Relaxed structures from a DFT study of benzene adsorbed on amorphous HfO2 with 6.7 OH per nm²

They can include metastable forms and reference structures, such as a clean host or a free molecule. Learned potentials proposed many of the starting structures, and made any amorphous part.

A slab (C6H20Hf28O63), relaxed in r2SCAN+rVV10 with the first 49 atoms held:
117
Lattice="11.0452 0 0 -0.3012 10.8186 0 0 0 34" pbc="T T F"
H 3.936 6.808 5
O 4.146 7.473 5.655
H 0.503 1.544 6.021
H 2.618 3.776 6.006
O 1.034 0.885 6.479
O 1.971 3.436 6.627
H 6.892 8.544 6.691
O 1.544 9.102 6.869
O 9.528 8.735 7.066
Hf 3.057 7.979 7.209
H 4.377 10.627 7.22
O 2.018 6.307 7.3
O 4.565 9.685 7.311
O 6.901 8.257 7.61
Hf -0.088 9.996 7.559
O 10.165 4.413 7.75
Hf 2.333 1.742 7.914
O 4.261 1.958 7.916
Hf 1.026 4.792 7.981
H 6.879 6.044 7.958
O 9.872 0.572 8.287
O 6.962 5.309 8.578
O 7.571 2.533 8.751
Hf 8.725 8.243 8.782
O 1.72 0.124 8.932
Hf 5.617 9.168 9.042
O 1.548 3.061 9.13
Hf 8.717 4.309 9.109
O 3.958 7.954 9.117
Hf 5.618 2.347 9.356
O 9.403 6.454 9.389
O 10.53 9.066 9.431
O 5.564 0.263 9.567
Hf 8.797 1.012 9.78
O 7.66 9.826 9.836
O 0.983 5.385 9.872
O 5.046 4.194 9.951
O 6.887 7.56 9.973
O 9.74 2.813 10.215
Hf 6.206 5.764 10.69
O 1.466 8.172 10.661
Hf 0.733 10.249 10.7
Hf -0.152 6.857 10.828
Hf 0.517 3.438 10.92
O 7.726 4.499 10.956
O 4.279 2.079 11.061
O 6.846 1.814 11.203
Hf 3.387 7.977 11.179
O 5.192 9.052 11.168
O 9.96 0.164 11.26
O 0.984 1.48 11.341
O 4.173 6.114 11.33
O 2.793 10.178 11.548
Hf 5.158 0.3 11.635
O 10.296 5.039 11.592
Hf 7.384 8.696 11.748
Hf 4.029 3.997 11.774
O 9.407 8.091 11.795
O 2.086 3.892 12.155
O 6.735 6.889 12.469
O 6.693 10.459 12.494
Hf 7.486 3.13 12.606
O 5.782 4.252 12.602
O 0.448 9.906 12.73
O 0.391 6.87 12.919
Hf 10.786 1.062 12.987
O -0.071 3.156 13.22
O 3.015 8.114 13.244
O 8.86 1.725 13.256
O 4.432 0.145 13.526
Hf 10.229 5.152 13.576
O 8.285 4.708 13.789
Hf 10.157 8.598 13.756
O 7.944 8.763 13.843
Hf 2.248 10.087 13.759
H 5.803 4.875 13.905
O 3.207 5.216 14.018
Hf 7.909 0.138 14.149
O 1.56 1.229 14.077
O 6.564 1.869 14.088
Hf 1.866 3.329 14.148
O 3.895 2.856 14.223
Hf 7.431 6.694 14.382
Hf 1.928 6.805 14.376
O 9.628 10.524 14.402
O 9.473 6.837 14.629
O 0.752 5.041 14.822
O 5.886 5.318 14.827
O 0.991 8.624 14.862
Hf 4.918 1.349 15.068
O 3.107 10.706 15.705
O 6.216 10.7 15.697
Hf 4.2 4.701 15.794
H 10.483 2.589 15.966
O 6.679 7.613 15.99
H 6.105 9.773 15.981
O 2.4 3.55 16.228
O 2.948 6.466 16.175
H 2.497 10.781 16.445
O 5.104 2.853 16.561
H 9.992 4.941 16.613
H 6.089 7.102 16.568
C 9.687 2.811 16.669
H 1.73 4.077 16.68
H 9.193 0.738 16.95
C 9.41 4.126 17.029
H 3.154 6.934 16.987
H 5.903 2.931 17.098
C 8.953 1.764 17.214
O 4.934 5.584 17.464
C 8.398 4.395 17.943
H 5.623 5.155 17.976
C 7.941 2.03 18.133
H 8.189 5.42 18.228
C 7.67 3.346 18.503
H 7.374 1.213 18.563
H 6.905 3.548 19.247

A slab (C6H20Hf28O63), relaxed in r2SCAN+rVV10 with the first 49 atoms held:
117
Lattice="11.0452 0 0 -0.3012 10.8186 0 0 0 34" pbc="T T F"
H 3.936 6.808 5
O 4.146 7.473 5.655
H 0.503 1.544 6.021
H 2.618 3.776 6.006
O 1.034 0.885 6.479
O 1.971 3.436 6.627
H 6.892 8.544 6.691
O 1.544 9.102 6.869
O 9.528 8.735 7.066
Hf 3.057 7.979 7.209
H 4.377 10.627 7.22
O 2.018 6.307 7.3
O 4.565 9.685 7.311
O 6.901 8.257 7.61
Hf -0.088 9.996 7.559
O 10.165 4.413 7.75
Hf 2.333 1.742 7.914
O 4.261 1.958 7.916
Hf 1.026 4.792 7.981
H 6.879 6.044 7.958
O 9.872 0.572 8.287
O 6.962 5.309 8.578
O 7.571 2.533 8.751
Hf 8.725 8.243 8.782
O 1.72 0.124 8.932
Hf 5.617 9.168 9.042
O 1.548 3.061 9.13
Hf 8.717 4.309 9.109
O 3.958 7.954 9.117
Hf 5.618 2.347 9.356
O 9.403 6.454 9.389
O 10.53 9.066 9.431
O 5.564 0.263 9.567
Hf 8.797 1.012 9.78
O 7.66 9.826 9.836
O 0.983 5.385 9.872
O 5.046 4.194 9.951
O 6.887 7.56 9.973
O 9.74 2.813 10.215
Hf 6.206 5.764 10.69
O 1.466 8.172 10.661
Hf 0.733 10.249 10.7
Hf -0.152 6.857 10.828
Hf 0.517 3.438 10.92
O 7.726 4.499 10.956
O 4.279 2.079 11.061
O 6.846 1.814 11.203
Hf 3.387 7.977 11.179
O 5.192 9.052 11.168
O 9.961 0.164 11.26
O 0.984 1.479 11.341
O 4.173 6.114 11.331
O 2.793 10.178 11.548
Hf 5.158 0.3 11.634
O 10.296 5.039 11.592
Hf 7.384 8.696 11.748
Hf 4.029 3.997 11.774
O 9.407 8.091 11.796
O 2.086 3.893 12.156
O 6.735 6.888 12.469
O 6.693 10.459 12.494
Hf 7.486 3.13 12.606
O 5.782 4.252 12.602
O 0.448 9.906 12.73
O 0.392 6.869 12.919
Hf 10.786 1.062 12.986
O -0.071 3.156 13.219
O 3.015 8.114 13.244
O 8.861 1.726 13.257
O 4.432 0.145 13.526
Hf 10.229 5.152 13.576
O 8.285 4.708 13.79
Hf 10.157 8.598 13.755
O 7.944 8.763 13.843
Hf 2.249 10.087 13.758
H 5.803 4.874 13.906
O 3.207 5.215 14.018
Hf 7.909 0.138 14.149
O 1.56 1.23 14.077
O 6.565 1.869 14.088
Hf 1.866 3.329 14.148
O 3.896 2.855 14.224
Hf 7.431 6.694 14.382
Hf 1.928 6.805 14.376
O 9.628 10.524 14.402
O 9.473 6.837 14.629
O 0.751 5.04 14.823
O 5.886 5.317 14.828
O 0.991 8.624 14.863
Hf 4.918 1.349 15.069
O 3.107 10.705 15.705
O 6.217 10.698 15.697
Hf 4.2 4.7 15.794
H 10.476 2.631 15.943
O 6.68 7.611 15.991
H 6.106 9.772 15.981
O 2.4 3.55 16.228
O 2.949 6.466 16.175
H 2.499 10.779 16.446
O 5.105 2.853 16.562
H 9.954 4.958 16.643
H 6.092 7.1 16.57
C 9.682 2.823 16.657
H 1.73 4.075 16.681
H 9.225 0.738 16.894
C 9.388 4.126 17.047
H 3.154 6.933 16.988
H 5.904 2.931 17.1
C 8.968 1.753 17.183
O 4.932 5.581 17.467
C 8.377 4.358 17.974
H 5.617 5.149 17.981
C 7.957 1.983 18.112
H 8.155 5.374 18.283
H 7.405 1.149 18.527
C 7.668 3.286 18.513
H 6.904 3.46 19.265

A slab (C6H20Hf28O63), relaxed in r2SCAN+rVV10 with the first 49 atoms held:
117
Lattice="11.0452 0 0 -0.3012 10.8186 0 0 0 34" pbc="T T F"
H 3.936 6.808 5
O 4.146 7.473 5.655
H 0.503 1.544 6.021
H 2.618 3.776 6.006
O 1.034 0.885 6.479
O 1.971 3.436 6.627
H 6.892 8.544 6.691
O 1.544 9.102 6.869
O 9.528 8.735 7.066
Hf 3.057 7.979 7.209
H 4.377 10.627 7.22
O 2.018 6.307 7.3
O 4.565 9.685 7.311
O 6.901 8.257 7.61
Hf -0.088 9.996 7.559
O 10.165 4.413 7.75
Hf 2.333 1.742 7.914
O 4.261 1.958 7.916
Hf 1.026 4.792 7.981
H 6.879 6.044 7.958
O 9.872 0.572 8.287
O 6.962 5.309 8.578
O 7.571 2.533 8.751
Hf 8.725 8.243 8.782
O 1.72 0.124 8.932
Hf 5.617 9.168 9.042
O 1.548 3.061 9.13
Hf 8.717 4.309 9.109
O 3.958 7.954 9.117
Hf 5.618 2.347 9.356
O 9.403 6.454 9.389
O 10.53 9.066 9.431
O 5.564 0.263 9.567
Hf 8.797 1.012 9.78
O 7.66 9.826 9.836
O 0.983 5.385 9.872
O 5.046 4.194 9.951
O 6.887 7.56 9.973
O 9.74 2.813 10.215
Hf 6.206 5.764 10.69
O 1.466 8.172 10.661
Hf 0.733 10.249 10.7
Hf -0.152 6.857 10.828
Hf 0.517 3.438 10.92
O 7.726 4.499 10.956
O 4.279 2.079 11.061
O 6.846 1.814 11.203
Hf 3.387 7.977 11.179
O 5.192 9.052 11.168
O 9.957 0.165 11.264
O 0.98 1.477 11.34
O 4.173 6.112 11.328
O 2.797 10.179 11.549
Hf 5.151 0.299 11.633
O 10.303 5.038 11.601
Hf 7.383 8.696 11.744
Hf 4.026 4.005 11.769
O 9.407 8.091 11.79
O 2.089 3.869 12.165
O 6.728 6.888 12.466
O 6.688 10.459 12.487
Hf 7.486 3.128 12.599
O 5.774 4.238 12.609
O 0.452 9.905 12.729
O 0.393 6.871 12.919
Hf 10.792 1.065 12.993
O -0.069 3.153 13.232
O 3.021 8.111 13.239
O 8.861 1.725 13.262
O 4.435 0.152 13.532
Hf 10.231 5.149 13.589
O 8.278 4.715 13.766
Hf 10.162 8.593 13.751
O 7.944 8.763 13.834
Hf 2.251 10.083 13.761
H 5.811 4.856 13.925
O 3.217 5.202 14.014
Hf 7.914 0.127 14.137
O 1.572 1.223 14.078
O 6.57 1.869 14.099
Hf 1.864 3.327 14.169
O 3.903 2.855 14.299
Hf 7.429 6.691 14.372
Hf 1.937 6.799 14.375
O 9.63 10.519 14.399
O 9.467 6.84 14.618
O 0.764 5.05 14.817
O 5.901 5.295 14.845
O 0.999 8.621 14.86
Hf 4.93 1.33 15.086
O 3.124 10.676 15.711
O 6.257 10.712 15.717
Hf 4.2 4.68 15.804
H 7.832 3.076 15.893
O 6.663 7.623 15.971
H 6.162 9.789 16.018
O 2.388 3.579 16.247
O 2.985 6.474 16.159
H 9.693 1.471 16.36
H 2.53 10.713 16.465
O 5.098 2.82 16.601
C 8.636 3.344 16.569
H 6.07 7.125 16.554
H 1.69 4.096 16.67
C 9.676 2.454 16.821
H 7.831 5.3 16.972
H 3.18 6.928 16.982
C 8.643 4.603 17.163
H 5.728 2.863 17.324
O 4.922 5.545 17.492
C 10.715 2.821 17.671
H 0.48 2.128 17.864
C 9.688 4.977 18.001
H 5.569 5.157 18.083
C 10.722 4.083 18.258
H 9.696 5.965 18.446
H 0.488 4.368 18.919
